Relaxed point defects in LiPr2Ir2 (Immm)

Each is one defect in a periodic cell, named by the atoms that it adds and removes. Nearby atoms may have rearranged, and its site needn't be the most stable one. Unless it was free, the lattice is the bulk crystal's, which may come from another functional.

One Ir vacancy (Ir23Li12Pr24), relaxed in r2SCAN:
59
Lattice="0 -5.941 8.4492 0 0 16.8985 -12.9952 0 0" pbc="T T T"
Pr -10.848 -0.018 2.495
Pr -2.147 -0.018 2.495
Li -6.498 -2.959 4.225
Li -10.81 -2.948 4.225
Li -2.185 -2.948 4.225
Ir -8.665 -1.334 4.225
Ir -4.33 -1.334 4.225
Ir 0 -1.318 4.225
Pr -10.848 -0.018 5.954
Pr -2.147 -0.018 5.954
Pr -8.654 -2.953 6.72
Pr -4.341 -2.953 6.72
Pr 0 -2.939 6.723
Ir -6.498 -1.614 8.441
Li -8.668 -5.922 8.468
Li -4.327 -5.922 8.468
Li 0 -5.906 8.465
Ir -10.856 -4.299 8.493
Ir -6.498 -4.306 8.465
Ir -2.139 -4.299 8.493
Ir -10.853 -1.597 8.455
Ir -2.142 -1.597 8.455
Pr -8.687 -2.967 10.201
Pr -4.309 -2.967 10.201
Pr 0 -2.89 10.19
Pr -6.498 -5.937 10.933
Ir -8.751 -4.58 12.674
Ir -4.244 -4.58 12.674
Li -6.498 -2.97 12.674
Li -10.802 -2.82 12.674
Li -2.193 -2.82 12.674
Ir -8.647 -1.312 12.674
Ir -4.348 -1.312 12.674
Ir 0 -1.199 12.674
Pr -6.498 -5.937 14.415
Pr -8.687 -2.967 15.147
Pr -4.309 -2.967 15.147
Pr 0 -2.89 15.158
Li -8.668 -5.922 16.88
Li -4.327 -5.922 16.88
Li 0 -5.906 16.882
Ir -10.856 -4.299 16.854
Ir -6.498 -4.306 16.882
Ir -2.139 -4.299 16.854
Ir -10.853 -1.597 16.893
Ir -6.498 -1.614 16.907
Ir -2.142 -1.597 16.893
Pr -8.654 -2.953 18.628
Pr -4.341 -2.953 18.628
Pr 0 -2.939 18.625
Pr -10.818 -5.889 19.365
Pr -6.498 -5.934 19.372
Pr -2.178 -5.889 19.365
Ir -8.659 -4.571 21.123
Ir -4.337 -4.571 21.123
Ir 0 -4.497 21.123
Pr -10.818 -5.889 22.881
Pr -6.498 -5.934 22.874
Pr -2.178 -5.889 22.881
